Relaxed point defects in Dy6MoO12 (R-3)

Each is one defect in a periodic cell, named by the atoms that it adds and removes. Nearby atoms may have rearranged, and its site needn't be the most stable one. Unless it was free, the lattice is the bulk crystal's, which may come from another functional.

One Dy vacancy (Dy23Mo4O48, charge -3), loosely relaxed in r2SCAN:
75
Lattice="-4.869 -8.4334 0 4.869 -8.4334 0 0 -5.6223 12.4121" pbc="T T T"
Dy 0.845 -13.39 0.229
Dy -2.265 -10.921 0.223
Dy 1.44 -9.468 0.232
O -1.238 -12.879 0.643
O 2.026 -11.528 0.639
O -0.772 -9.372 0.619
O 3.264 -8.154 0.963
O -3.755 -7.212 0.978
O 0.556 -1.545 1.037
O -1.082 -6.856 2.042
O 1.547 -5.924 2.009
O -0.525 -4.045 2.044
O 0.781 -13.099 2.502
O -1.988 -10.986 2.456
O 1.24 -9.657 2.482
Dy 2.3 -11.619 2.927
Dy -0.833 -9.117 2.935
Dy -1.439 -13.093 2.951
Mo -0.02 -5.631 3.092
O -0.759 -15.099 3.323
Dy -4.014 -10.62 3.321
Dy 1.361 -15.092 3.353
Dy 2.589 -8.099 3.395
O 3.666 -10.062 3.692
O -2.869 -8.738 3.675
O 0.467 -7.124 4.136
O -1.581 -5.219 4.121
O 1.133 -4.405 4.111
O -1.009 -12.206 5.053
O 1.639 -11.536 5.198
O -0.539 -9.548 5.234
O 1.305 -15.247 5.492
O 2.643 -8.331 5.486
O -4.077 -10.336 5.568
Dy 3.435 -10.208 5.983
Dy -2.637 -8.716 5.964
Mo -0.017 -11.238 6.244
Dy 2.466 -13.687 6.413
Dy -3.382 -12.321 6.394
Dy 0.814 -7.766 6.425
O -2.968 -14.345 6.841
O 4.101 -12.219 6.821
O -1.291 -7.198 6.889
O -1.608 -10.959 7.289
O 1.071 -9.945 7.292
O 0.579 -12.608 7.367
O -1.026 -18.102 8.264
O 1.615 -17.226 8.293
O -0.447 -15.289 8.466
O 2.827 -13.779 8.71
O -3.624 -12.433 8.689
O 0.771 -7.492 8.761
Dy -2.568 -14.395 8.964
Dy 4.035 -11.92 9.059
Dy -1.449 -7.418 9.1
Mo 0.01 -16.852 9.305
Dy -2.303 -10.87 9.533
Dy 1.441 -9.459 9.514
Dy 0.818 -13.419 9.553
O -1.257 -12.837 9.943
O -0.763 -9.38 9.939
O 2.028 -11.526 9.957
O 0.566 -18.427 10.407
O -1.576 -16.662 10.401
O 1.161 -15.683 10.416
O -0.52 -20.969 11.335
O 3.851 -15.325 11.344
O -3.256 -14.398 11.331
O 0.761 -13.136 11.802
O -1.99 -10.97 11.815
O 1.243 -9.669 11.813
Dy -1.479 -13.059 12.187
Dy 2.3 -11.628 12.206
Dy -0.819 -9.092 12.207
Mo -4.85 -14.067 12.39

One Dy vacancy (Dy23Mo4O48, charge -2, atomic moments summing to 0.9 μB), loosely relaxed in r2SCAN:
75
Lattice="-4.869 -8.4334 0 4.869 -8.4334 0 0 -5.6223 12.4121" pbc="T T T"
Dy 0.849 -13.387 0.223
Dy -2.272 -10.912 0.217
Dy 1.44 -9.464 0.241
O -1.234 -12.867 0.634
O 2.03 -11.524 0.641
O -0.77 -9.374 0.626
O 3.27 -8.155 0.984
O -3.763 -7.211 0.982
O 0.549 -1.547 1.04
O -1.078 -6.845 2.049
O 1.558 -5.938 2.034
O -0.524 -4.035 2.061
O 0.781 -13.084 2.502
O -2.01 -10.977 2.462
O 1.239 -9.64 2.494
Dy -1.436 -13.077 2.935
Dy 2.295 -11.596 2.925
Dy -0.845 -9.12 2.934
Mo -0.027 -5.63 3.1
O -0.755 -15.083 3.343
Dy -4.039 -10.606 3.314
Dy 1.369 -15.077 3.356
Dy 2.571 -8.045 3.377
O -2.882 -8.73 3.686
O 3.635 -10.012 3.753
O -1.582 -5.232 4.136
O 1.119 -4.393 4.126
O 0.473 -7.121 4.154
O -1.023 -12.236 5.064
O 1.628 -11.529 5.2
O -0.547 -9.554 5.235
O 1.276 -15.225 5.502
O -4.079 -10.347 5.585
O 2.716 -8.186 5.567
Dy 3.419 -10.204 6.018
Dy -2.665 -8.698 5.964
Mo -0.031 -11.262 6.24
Dy 2.461 -13.682 6.409
Dy -3.38 -12.298 6.354
Dy 0.731 -7.852 6.421
O -2.884 -14.438 6.765
O 4.107 -12.193 6.806
O -1.304 -7.192 6.883
O -1.62 -10.953 7.274
O 1.099 -9.947 7.272
O 0.567 -12.602 7.373
O -1.021 -18.109 8.266
O 1.618 -17.222 8.287
O -0.432 -15.305 8.417
O -3.594 -12.54 8.623
O 2.837 -13.774 8.701
O 0.765 -7.492 8.72
Dy -2.516 -14.47 9.04
Dy 4.062 -11.931 9.072
Dy -1.452 -7.417 9.106
Mo 0.02 -16.851 9.285
Dy -2.301 -10.903 9.525
Dy 1.438 -9.469 9.51
Dy 0.842 -13.41 9.568
O -1.25 -12.867 9.947
O -0.771 -9.396 9.92
O 2.051 -11.524 9.953
O 0.565 -18.467 10.372
O -1.596 -16.617 10.361
O 1.142 -15.688 10.415
O -0.518 -20.976 11.337
O 3.849 -15.323 11.345
O -3.246 -14.405 11.338
O 0.768 -13.13 11.805
O -1.99 -10.976 11.802
O 1.243 -9.666 11.801
Dy -1.47 -13.059 12.198
Dy 2.305 -11.618 12.207
Dy -0.823 -9.099 12.201
Mo -4.854 -14.068 12.401

One Mo vacancy (Dy24Mo3O48, charge -6), loosely relaxed in r2SCAN:
75
Lattice="-4.869 -8.4334 0 4.869 -8.4334 0 0 -5.6223 12.4121" pbc="T T T"
Dy 0.802 -13.516 0.206
Dy -2.369 -10.802 0.209
Dy 1.565 -9.415 0.207
O -1.269 -12.807 0.713
O 1.991 -11.562 0.717
O -0.721 -9.36 0.717
O 2.776 -7.885 1.134
O -3.353 -6.898 1.135
O 0.57 -2.082 1.135
O -0.872 -6.928 2.083
O 1.564 -5.721 2.078
O -0.693 -4.213 2.081
O 0.698 -13.075 2.619
O -1.93 -10.932 2.615
O 1.236 -9.733 2.622
Dy -1.462 -13.005 2.888
Dy 2.262 -11.637 2.892
Dy -0.792 -9.092 2.892
Mo 0 -5.622 3.055
Dy 1.416 -15.066 3.246
Dy -4.013 -10.567 3.245
Dy 2.595 -8.108 3.246
O -0.794 -14.993 3.757
O 3.645 -10.053 3.758
O -2.85 -8.686 3.761
O 0.623 -7.169 4.176
O -1.655 -5.381 4.173
O 1.027 -4.313 4.18
O -1.076 -12.468 5.175
O 1.602 -11.566 5.183
O -0.521 -9.694 5.182
O 1.206 -15.292 5.658
O -4.1 -10.27 5.66
O 2.896 -8.175 5.654
Dy -0.854 -14.726 6.011
Dy 3.452 -10.236 6.009
Dy -2.588 -8.764 6.014
Mo 0 -11.244 6.205
Dy 2.587 -13.724 6.395
Dy -3.453 -12.252 6.4
Dy 0.854 -7.761 6.397
O 4.099 -12.218 6.749
O -2.897 -14.313 6.755
O -1.206 -7.196 6.751
O 0.52 -12.794 7.227
O -1.603 -10.922 7.226
O 1.075 -10.02 7.234
O -1.027 -18.175 8.229
O 1.654 -17.108 8.237
O -0.624 -15.319 8.233
O 2.849 -13.802 8.648
O -3.647 -12.434 8.651
O 0.794 -7.495 8.652
Dy -2.595 -14.379 9.163
Dy 4.011 -11.921 9.163
Dy -1.417 -7.422 9.163
Mo -0.001 -16.866 9.354
Dy 0.791 -13.396 9.517
Dy -2.263 -10.851 9.517
Dy 1.461 -9.483 9.522
O -1.237 -12.754 9.787
O 1.929 -11.556 9.794
O -0.698 -9.413 9.79
O 0.692 -18.275 10.328
O -1.565 -16.767 10.331
O 0.873 -15.559 10.325
O -0.572 -20.405 11.273
O 3.352 -15.589 11.274
O -2.778 -14.604 11.274
O 0.722 -13.128 11.692
O -1.992 -10.926 11.692
O 1.267 -9.681 11.696
Dy -1.566 -13.075 12.201
Dy 2.369 -11.685 12.2
Dy -0.804 -8.971 12.203

One Mo vacancy (Dy24Mo3O48, charge -5, atomic moments summing to 0.8 μB), loosely relaxed in r2SCAN:
75
Lattice="-4.869 -8.4334 0 4.869 -8.4334 0 0 -5.6223 12.4121" pbc="T T T"
Dy 0.794 -13.497 0.19
Dy -2.366 -10.816 0.224
Dy 1.541 -9.41 0.224
O -1.269 -12.81 0.708
O 1.99 -11.554 0.696
O -0.729 -9.358 0.709
O 2.804 -7.877 1.126
O -3.372 -6.957 1.106
O 0.555 -2.073 1.128
O -0.924 -6.914 2.078
O 1.56 -5.759 2.076
O -0.687 -4.211 2.078
O 0.714 -13.101 2.583
O -1.937 -10.939 2.605
O 1.236 -9.723 2.602
Dy -1.46 -13.014 2.882
Dy 2.258 -11.633 2.886
Dy -0.8 -9.094 2.892
Mo -0.007 -5.624 3.062
Dy -4.018 -10.572 3.25
Dy 1.416 -15.072 3.278
Dy 2.593 -8.11 3.266
O -0.788 -14.994 3.755
O 3.639 -10.054 3.755
O -2.855 -8.693 3.754
O 0.602 -7.178 4.166
O -1.655 -5.375 4.174
O 1.027 -4.328 4.172
O -1.076 -12.467 5.171
O 1.599 -11.567 5.177
O -0.521 -9.694 5.18
O 1.212 -15.289 5.643
O -4.101 -10.275 5.649
O 2.893 -8.171 5.645
Dy -0.852 -14.721 6.012
Dy 3.448 -10.236 6.007
Dy -2.586 -8.772 6.009
Mo 0 -11.244 6.205
Dy 2.586 -13.716 6.4
Dy -3.449 -12.251 6.401
Dy 0.85 -7.767 6.397
O -2.895 -14.317 6.763
O 4.1 -12.212 6.761
O -1.213 -7.2 6.766
O 0.52 -12.795 7.228
O -1.599 -10.921 7.233
O 1.075 -10.021 7.238
O -1.027 -18.16 8.236
O 1.653 -17.113 8.236
O -0.605 -15.309 8.242
O 2.855 -13.795 8.655
O -3.64 -12.433 8.653
O 0.787 -7.494 8.654
Dy -2.595 -14.376 9.142
Dy -1.419 -7.417 9.134
Dy 4.017 -11.916 9.16
Mo 0.004 -16.863 9.347
Dy 0.8 -13.394 9.516
Dy -2.259 -10.853 9.524
Dy 1.458 -9.474 9.528
O -1.236 -12.764 9.805
O 1.938 -11.549 9.805
O -0.714 -9.388 9.825
O 0.684 -18.276 10.332
O -1.562 -16.729 10.333
O 0.92 -15.572 10.329
O -0.553 -20.416 11.283
O 3.367 -15.537 11.298
O -2.806 -14.609 11.284
O 0.731 -13.13 11.698
O -1.991 -10.934 11.714
O 1.269 -9.679 11.702
Dy -1.535 -13.077 12.183
Dy 2.367 -11.672 12.186
Dy -0.795 -8.987 12.218

One interstitial O atom (Dy24Mo4O49, charge -1, atomic moments summing to 0.9 μB), loosely relaxed in r2SCAN:
77
Lattice="-4.869 -8.4334 0 4.869 -8.4334 0 0 -5.6223 12.4121" pbc="T T T"
Mo 0.008 -16.826 0.03
Dy 0.845 -13.407 0.184
Dy -2.305 -10.844 0.225
Dy 1.464 -9.367 0.188
O -1.21 -12.782 0.643
O 1.981 -11.46 0.6
O -0.765 -9.35 0.64
O 3.301 -8 1.039
O -3.747 -7.228 1.054
O 0.479 -1.516 1.061
O -1.041 -6.834 2.081
O 1.629 -5.849 2.113
O -0.575 -4.043 2.076
O 0.905 -13.21 2.377
O 1.324 -9.445 2.377
O -2.101 -10.947 2.459
Dy 2.203 -11.49 2.838
Dy -1.251 -12.917 2.928
Dy -0.785 -9.173 2.949
Mo 0.001 -5.584 3.134
Dy 2.602 -7.947 3.342
Dy 1.516 -15.078 3.355
Dy -4.086 -10.569 3.357
O 3.58 -9.987 3.746
O -0.721 -14.894 3.755
O -2.83 -8.718 3.755
O 0.086 -11.226 3.973
O 0.558 -7.117 4.174
O -1.594 -5.33 4.192
O 0.976 -4.332 4.206
O 1.723 -11.612 5.291
O -1.324 -12.541 5.367
O -0.594 -9.425 5.363
O 1.23 -15.228 5.612
O -4.123 -10.274 5.614
O 2.842 -8.098 5.596
Mo -0.099 -11.18 6.003
Dy 3.424 -10.16 6.025
Dy -0.851 -14.669 6.056
Dy -2.635 -8.729 6.062
Dy 2.566 -13.646 6.458
Dy -3.437 -12.243 6.455
Dy 0.79 -7.763 6.456
O -2.904 -14.321 6.894
O 4.072 -12.119 6.877
O -1.27 -7.151 6.898
O 0.498 -12.737 7.211
O -1.62 -10.861 7.222
O 1.055 -10.016 7.214
O -1.084 -18.033 8.275
O 1.593 -17.136 8.305
O -0.545 -15.274 8.29
O 2.845 -13.723 8.733
O -3.636 -12.414 8.72
O 0.75 -7.476 8.732
Dy -2.608 -14.383 9.12
Dy 4.031 -11.85 9.118
Dy -1.459 -7.359 9.126
Mo -0.015 -16.818 9.347
Dy 0.809 -13.308 9.487
Dy -2.268 -10.853 9.505
Dy 1.41 -9.439 9.495
O -0.782 -9.324 9.949
O -1.262 -12.808 9.951
O 2.016 -11.475 9.968
O 0.529 -18.366 10.353
O -1.611 -16.528 10.37
O 1.041 -15.574 10.357
O -0.492 -20.876 11.387
O 3.777 -15.232 11.387
O -3.263 -14.362 11.387
O 0.763 -13.051 11.8
O -1.997 -10.936 11.791
O 1.236 -9.606 11.802
Dy -1.435 -13.012 12.23
Dy 2.289 -11.541 12.24
Dy -0.841 -9.056 12.218

One interstitial Mo atom (Dy24Mo5O48, charge +6), loosely relaxed in r2SCAN:
77
Lattice="-4.869 -8.4334 0 4.869 -8.4334 0 0 -5.6223 12.4121" pbc="T T T"
Mo -0.002 -16.866 0.096
Dy 0.831 -13.373 0.241
Dy -2.262 -10.895 0.241
Dy 1.424 -9.463 0.242
O -1.251 -12.846 0.617
O 2.017 -11.525 0.617
O -0.767 -9.356 0.613
O 3.285 -8.092 1.057
O -3.786 -7.233 1.061
O 0.496 -1.54 1.058
O -1.083 -6.818 2.039
O 1.585 -5.962 2.045
O -0.495 -4.078 2.043
O 0.767 -13.13 2.488
O -2.017 -10.96 2.484
O 1.25 -9.64 2.485
Dy -1.426 -13.024 2.861
Dy 2.262 -11.589 2.861
Dy -0.83 -9.113 2.861
Mo 0.001 -5.62 3.005
Dy 1.426 -15.092 3.252
Dy -4.045 -10.561 3.253
Dy 2.61 -8.081 3.252
O -0.771 -14.99 3.762
O 3.63 -10.031 3.763
O -2.859 -8.705 3.768
O 0.516 -7.217 4.079
O -1.642 -5.271 4.077
O 1.122 -4.376 4.081
O -1.053 -12.509 5.226
O 1.624 -11.522 5.225
O -0.564 -9.702 5.22
O 1.22 -15.241 5.638
O -4.069 -10.306 5.636
O 2.846 -8.186 5.634
Dy -0.859 -14.777 5.943
Dy 3.491 -10.22 5.94
Dy -2.626 -8.737 5.944
Dy 2.367 -13.494 6.063
Dy -3.137 -12.172 6.069
Dy 0.765 -8.066 6.067
Mo 0.001 -11.242 6.324
O -1.057 -6.862 6.748
O 1.591 -5.917 6.734
O -0.55 -4.087 6.746
O 0.575 -12.754 7.303
O -1.595 -10.976 7.301
O 1.021 -9.99 7.305
Mo 0.001 -5.622 7.756
O -1.023 -18.119 8.208
O 1.595 -17.133 8.212
O -0.575 -15.356 8.21
O 3.276 -13.758 8.776
O -3.814 -12.816 8.767
O 0.551 -7.154 8.77
Mo -0.002 -16.868 9.189
Dy 4.104 -11.609 9.445
Dy -1.733 -7.503 9.442
Dy -2.367 -14.613 9.452
Dy 0.859 -13.33 9.57
Dy -2.243 -10.939 9.568
Dy 1.378 -9.455 9.571
O -1.221 -12.867 9.876
O 2.023 -11.488 9.88
O -0.801 -9.368 9.878
O 0.564 -18.408 10.293
O -1.623 -16.587 10.29
O 1.053 -15.6 10.287
O -0.517 -20.892 11.433
O 3.751 -15.297 11.429
O -3.224 -14.405 11.439
O -2.01 -10.969 11.745
O 1.24 -9.643 11.749
O 0.771 -13.119 11.75
Dy -1.427 -13.016 12.261
Dy 2.258 -11.594 12.262
Dy -0.824 -9.114 12.262

One interstitial Mo atom (Dy24Mo5O48, charge +5, atomic moments summing to 0.9 μB), loosely relaxed in r2SCAN:
77
Lattice="-4.869 -8.4334 0 4.869 -8.4334 0 0 -5.6223 12.4121" pbc="T T T"
Mo -0.017 -16.865 0.074
Dy 0.823 -13.379 0.231
Dy -2.27 -10.886 0.241
Dy 1.436 -9.47 0.232
O -1.255 -12.841 0.624
O 2.019 -11.532 0.614
O -0.756 -9.363 0.619
O 3.275 -8.099 1.051
O -3.803 -7.23 1.061
O 0.494 -1.537 1.058
O -1.065 -6.822 2.04
O -0.494 -4.083 2.043
O 1.594 -5.955 2.051
O 0.756 -13.123 2.482
O -2.019 -10.954 2.488
O 1.254 -9.645 2.477
Dy -1.436 -13.017 2.87
Dy 2.27 -11.6 2.861
Dy -0.823 -9.107 2.87
Mo 0.018 -5.621 3.027
Dy 1.412 -15.085 3.251
Dy -4.044 -10.551 3.264
Dy 2.596 -8.088 3.276
O -0.79 -14.986 3.753
O 3.622 -10.036 3.767
O -2.85 -8.691 3.754
O 0.51 -7.213 4.097
O -1.652 -5.277 4.069
O 1.097 -4.37 4.108
O -1.088 -12.512 5.24
O 1.61 -11.548 5.201
O -0.554 -9.711 5.22
O 1.193 -15.229 5.611
O -4.071 -10.273 5.619
O 2.828 -8.182 5.641
Dy -0.878 -14.769 5.947
Dy -2.621 -8.699 5.946
Dy 3.487 -10.23 5.963
Dy 2.415 -13.519 6.077
Dy 0.739 -8.076 6.14
Dy -3.18 -12.128 6.15
Mo 0.009 -11.267 6.306
O 1.536 -5.901 6.676
O 4.261 -12.385 6.812
O -1.144 -6.959 6.795
O 0.59 -12.777 7.293
O -1.568 -10.97 7.314
O 1.053 -10.035 7.293
Mo 0 -5.621 7.757
O -1.053 -18.073 8.219
O 1.568 -17.139 8.2
O -0.59 -15.332 8.22
O -3.726 -12.716 8.719
O 0.609 -7.289 8.702
O 3.332 -13.774 8.837
Mo -0.009 -16.842 9.208
Dy -2.415 -14.589 9.436
Dy 4.129 -11.599 9.373
Dy -1.69 -7.546 9.363
Dy 1.382 -9.445 9.55
Dy 0.878 -13.339 9.566
Dy -2.247 -10.976 9.566
O -1.193 -12.879 9.902
O 2.041 -11.493 9.873
O -0.798 -9.401 9.894
O 0.554 -18.398 10.294
O -1.61 -16.561 10.313
O 1.088 -15.597 10.274
O -0.51 -20.896 11.416
O 3.772 -15.305 11.406
O -3.216 -14.398 11.445
O 1.246 -9.639 11.746
O 0.79 -13.122 11.759
O -2.019 -10.984 11.759
Dy 2.273 -11.588 12.238
Dy -0.825 -9.124 12.249
Dy -1.412 -13.023 12.262

O in place of one Dy atom (Dy23Mo4O49, charge +1, atomic moments summing to 1.7 μB), loosely relaxed in r2SCAN:
76
Lattice="-4.869 -8.4334 0 4.869 -8.4334 0 0 -5.6223 12.4121" pbc="T T T"
Mo 4.866 -8.436 0.002
Dy 0.842 -13.367 0.206
Dy -2.288 -10.897 0.217
Dy 1.411 -9.466 0.23
O -1.24 -12.847 0.645
O -0.78 -9.368 0.641
O 2.04 -11.511 0.656
O 3.258 -8.129 1.018
O -3.773 -7.202 1.023
O 0.501 -1.537 1.059
O -1.068 -6.86 2.116
O 1.591 -5.944 2.065
O -0.513 -4.049 2.117
O 0.799 -13.097 2.502
O -2.052 -10.98 2.49
O 1.232 -9.63 2.497
Dy -1.412 -13.056 2.908
Dy 2.274 -11.567 2.913
Dy -0.863 -9.135 2.92
Mo -0.002 -5.608 3.125
Dy 2.579 -8.013 3.214
Dy 1.469 -15.079 3.285
Dy -4.079 -10.583 3.307
O -0.696 -15.061 3.558
O 3.572 -9.947 3.838
O -2.89 -8.734 3.755
O 0.618 -7.133 4.189
O -1.577 -5.329 4.192
O 1.105 -4.407 4.18
O -1.026 -12.237 5.075
O 1.619 -11.588 5.212
O -0.547 -9.546 5.225
O 1.2 -15.263 5.597
O -4.124 -10.384 5.599
O 2.915 -7.966 5.681
O -1.58 -15.104 5.958
Dy -2.632 -8.875 6.006
Dy 3.401 -10.267 6.066
Mo -0.032 -11.271 6.223
Dy 2.451 -13.587 6.443
Dy -3.405 -12.254 6.371
Dy 0.575 -7.894 6.358
O -2.616 -14.508 6.64
O 4.085 -12.176 6.815
O -1.407 -7.162 6.762
O -1.66 -10.861 7.224
O 1.162 -9.897 7.17
O 0.514 -12.549 7.409
O -1.026 -18.09 8.249
O 1.597 -17.186 8.279
O -0.475 -15.282 8.446
O -3.579 -12.596 8.578
O 0.729 -7.428 8.57
O 2.823 -13.754 8.678
Dy 4.081 -11.907 9.126
Dy -1.497 -7.387 9.111
Dy -2.529 -14.493 9.236
Mo 0.013 -16.835 9.288
Dy -2.294 -10.897 9.532
Dy 1.434 -9.449 9.481
Dy 0.831 -13.388 9.594
O 2.046 -11.494 9.933
O -0.779 -9.355 9.891
O -1.261 -12.852 9.977
O 0.534 -18.485 10.345
O -1.647 -16.583 10.34
O 1.137 -15.692 10.411
O 3.854 -15.278 11.331
O -0.515 -20.969 11.358
O -3.231 -14.401 11.392
O 0.772 -13.115 11.816
O -1.991 -10.952 11.795
O 1.231 -9.641 11.781
Dy -1.451 -13.024 12.244
Dy 2.285 -11.574 12.195
Dy -0.829 -9.084 12.183

O in place of one Dy atom (Dy23Mo4O49, charge -1), loosely relaxed in r2SCAN:
76
Lattice="-4.869 -8.4334 0 4.869 -8.4334 0 0 -5.6223 12.4121" pbc="T T T"
Dy 0.859 -13.365 0.232
Dy -2.282 -10.897 0.212
Dy 1.42 -9.473 0.237
O -1.228 -12.856 0.635
O -0.77 -9.372 0.64
O 2.057 -11.514 0.652
O 3.266 -8.175 0.985
O -3.74 -7.207 0.959
O 0.524 -1.544 1.052
O 1.57 -5.946 2.036
O -1.068 -6.853 2.095
O -0.493 -4.027 2.088
O 0.809 -13.068 2.508
O -2.031 -10.984 2.463
O 1.241 -9.637 2.496
Dy -1.415 -13.08 2.919
Dy 2.304 -11.576 2.939
Dy -0.855 -9.145 2.936
Mo -0.007 -5.615 3.118
O -0.717 -15.107 3.237
Dy 1.4 -15.075 3.322
Dy -4.052 -10.599 3.316
Dy 2.575 -8.013 3.276
O -2.889 -8.736 3.686
O 3.609 -9.958 3.814
O 0.556 -7.116 4.181
O -1.539 -5.233 4.161
O 1.152 -4.396 4.152
O -0.97 -12.205 5.033
O 1.659 -11.556 5.213
O -0.551 -9.522 5.257
O 1.283 -15.203 5.475
O -4.081 -10.35 5.603
O 2.871 -8 5.631
O -1.713 -15.003 5.82
Dy -2.702 -8.671 5.946
Dy 3.415 -10.236 6.053
Mo -0.025 -11.265 6.24
Dy 2.441 -13.658 6.4
Dy -3.405 -12.26 6.371
Dy 0.639 -7.884 6.397
O -2.755 -14.483 6.728
O 4.107 -12.174 6.804
O -1.311 -7.184 6.869
O 1.183 -9.916 7.193
O -1.596 -10.96 7.28
O 0.561 -12.578 7.389
O -1.016 -18.111 8.27
O 1.604 -17.212 8.268
O -0.431 -15.286 8.462
O -3.587 -12.578 8.606
O 2.831 -13.771 8.689
O 0.766 -7.482 8.656
Dy 4.068 -11.944 9.09
Dy -1.459 -7.41 9.107
Dy -2.504 -14.501 9.159
Mo 0.034 -16.856 9.292
Dy -2.287 -10.919 9.538
Dy 1.451 -9.466 9.495
Dy 0.84 -13.41 9.576
O 2.052 -11.519 9.942
O -0.768 -9.392 9.9
O -1.25 -12.862 9.971
O -1.62 -16.603 10.348
O 0.563 -18.458 10.375
O 1.168 -15.709 10.422
O -0.52 -20.986 11.338
O -0.977 -6.879 11.315
O -3.212 -14.431 11.365
O 0.779 -13.131 11.81
O -1.983 -10.963 11.806
O 1.249 -9.66 11.786
Dy -1.463 -13.044 12.228
Dy 2.302 -11.602 12.201
Dy -0.811 -9.092 12.191
Mo -4.858 -14.066 12.41

O in place of one Dy atom (Dy23Mo4O49, charge -3), loosely relaxed in r2SCAN:
76
Lattice="-4.869 -8.4334 0 4.869 -8.4334 0 0 -5.6223 12.4121" pbc="T T T"
Dy 0.876 -13.397 0.223
Dy -2.242 -10.929 0.217
Dy 1.459 -9.476 0.228
O -1.212 -12.894 0.635
O 2.052 -11.532 0.632
O -0.75 -9.38 0.613
O 3.294 -8.165 0.946
O -3.72 -7.221 0.955
O 0.583 -1.551 1.02
O -1.076 -6.838 2.031
O 1.572 -5.94 2.009
O -0.498 -4.033 2.043
O -1.973 -10.994 2.447
O 0.81 -13.093 2.491
O 1.26 -9.649 2.476
Dy -1.412 -13.103 2.924
Dy 2.326 -11.608 2.919
Dy -0.822 -9.126 2.927
Mo 0.006 -5.638 3.097
O -0.725 -15.108 3.289
Dy 1.397 -15.087 3.325
Dy -4.011 -10.616 3.283
Dy 2.606 -8.083 3.394
O 3.676 -10.039 3.694
O -2.862 -8.737 3.65
O 0.465 -7.144 4.113
O -1.547 -5.21 4.121
O 1.16 -4.393 4.098
O -0.943 -12.173 4.982
O 1.663 -11.526 5.178
O -0.55 -9.536 5.221
O 1.329 -15.221 5.466
O 2.638 -8.28 5.506
O -4.08 -10.309 5.551
Dy -2.651 -8.691 5.934
Dy 3.422 -10.187 5.978
Mo 0.011 -11.319 6.241
Dy 2.535 -13.7 6.403
Dy -3.372 -12.23 6.363
Dy 0.72 -7.998 6.372
O -2.055 -14.003 6.756
O 4.093 -12.165 6.822
O 1.35 -5.908 6.765
O -1.29 -7.216 6.893
O 0.585 -12.683 7.329
O -1.551 -10.932 7.27
O 1.141 -10.031 7.285
O -1.007 -18.104 8.268
O 1.636 -17.245 8.286
O -0.426 -15.307 8.526
O 2.858 -13.791 8.698
O -3.602 -12.404 8.662
O 0.82 -7.557 8.726
Dy -2.576 -14.371 8.905
Dy 4.049 -11.926 9.048
Dy -1.42 -7.432 9.103
Mo 0.04 -16.88 9.314
Dy -2.26 -10.882 9.534
Dy 1.484 -9.482 9.525
Dy 0.839 -13.459 9.557
O -1.24 -12.858 9.93
O -0.729 -9.39 9.936
O 2.045 -11.554 9.955
O 0.611 -18.443 10.41
O -1.525 -16.722 10.437
O 1.222 -15.693 10.414
O -0.493 -20.974 11.322
O -3.227 -14.412 11.302
O -0.974 -6.902 11.325
O 0.778 -13.15 11.795
O -1.959 -10.978 11.807
O 1.267 -9.686 11.812
Dy -1.467 -13.072 12.177
Dy 2.32 -11.643 12.2
Dy -0.792 -9.101 12.208
Mo -4.826 -14.072 12.369

O in place of one Dy atom (Dy23Mo4O49, charge -2, atomic moments summing to 0.9 μB), loosely relaxed in r2SCAN:
76
Lattice="-4.869 -8.4334 0 4.869 -8.4334 0 0 -5.6223 12.4121" pbc="T T T"
Mo -4.861 -8.433 0.013
Dy 0.872 -13.377 0.218
Dy -2.256 -10.885 0.197
Dy 1.426 -9.473 0.25
O -1.211 -12.859 0.614
O 2.063 -11.517 0.633
O -0.741 -9.367 0.632
O 3.297 -8.187 0.976
O -3.737 -7.204 0.963
O 0.562 -1.549 1.031
O -1.085 -6.825 2.046
O 1.565 -5.925 2.011
O -0.503 -4.039 2.035
O -1.99 -10.973 2.444
O 0.791 -13.077 2.484
O 1.253 -9.651 2.495
Dy -1.432 -13.082 2.903
Dy 2.324 -11.608 2.91
Dy -0.83 -9.115 2.935
Mo 0.002 -5.623 3.099
O -0.752 -15.09 3.298
Dy 1.372 -15.062 3.328
Dy -4.019 -10.608 3.284
Dy 2.589 -8.081 3.412
O 3.665 -10.043 3.719
O -2.88 -8.715 3.663
O 0.457 -7.151 4.115
O -1.552 -5.203 4.129
O 1.143 -4.376 4.111
O -1.021 -12.267 5.044
O 1.627 -11.558 5.187
O -0.583 -9.605 5.215
O 1.296 -15.194 5.478
O 2.63 -8.295 5.53
O -4.081 -10.304 5.569
Dy -2.682 -8.663 5.928
Dy 3.42 -10.209 5.987
Mo -0.014 -11.371 6.244
Dy 0.674 -8.097 6.349
Dy 2.535 -13.681 6.392
Dy -3.372 -12.169 6.383
O 1.484 -5.957 6.377
O -2.131 -14.16 6.825
O 4.139 -12.175 6.828
O -1.288 -7.203 6.854
O 0.567 -12.716 7.339
O -1.568 -10.974 7.294
O 1.115 -10.066 7.293
O -0.992 -18.096 8.261
O 1.633 -17.219 8.258
O -0.392 -15.279 8.507
O 0.856 -7.497 8.607
O 2.871 -13.781 8.689
O -3.565 -12.545 8.655
Dy 4.088 -11.942 9.063
Dy -1.397 -7.416 9.07
Dy -2.488 -14.487 9.226
Mo 0.066 -16.87 9.284
Dy -2.252 -10.914 9.533
Dy 1.484 -9.475 9.496
Dy 0.88 -13.445 9.579
O 2.077 -11.531 9.942
O -0.73 -9.378 9.894
O -1.195 -12.842 9.964
O 0.593 -18.441 10.379
O -1.585 -16.616 10.361
O 1.226 -15.707 10.423
O -0.486 -20.974 11.338
O -0.903 -6.864 11.283
O -3.143 -14.416 11.379
O 0.81 -13.136 11.811
O -1.962 -10.956 11.792
O 1.266 -9.661 11.786
Dy -1.436 -13.035 12.23
Dy 2.32 -11.595 12.189
Dy -0.794 -9.082 12.188
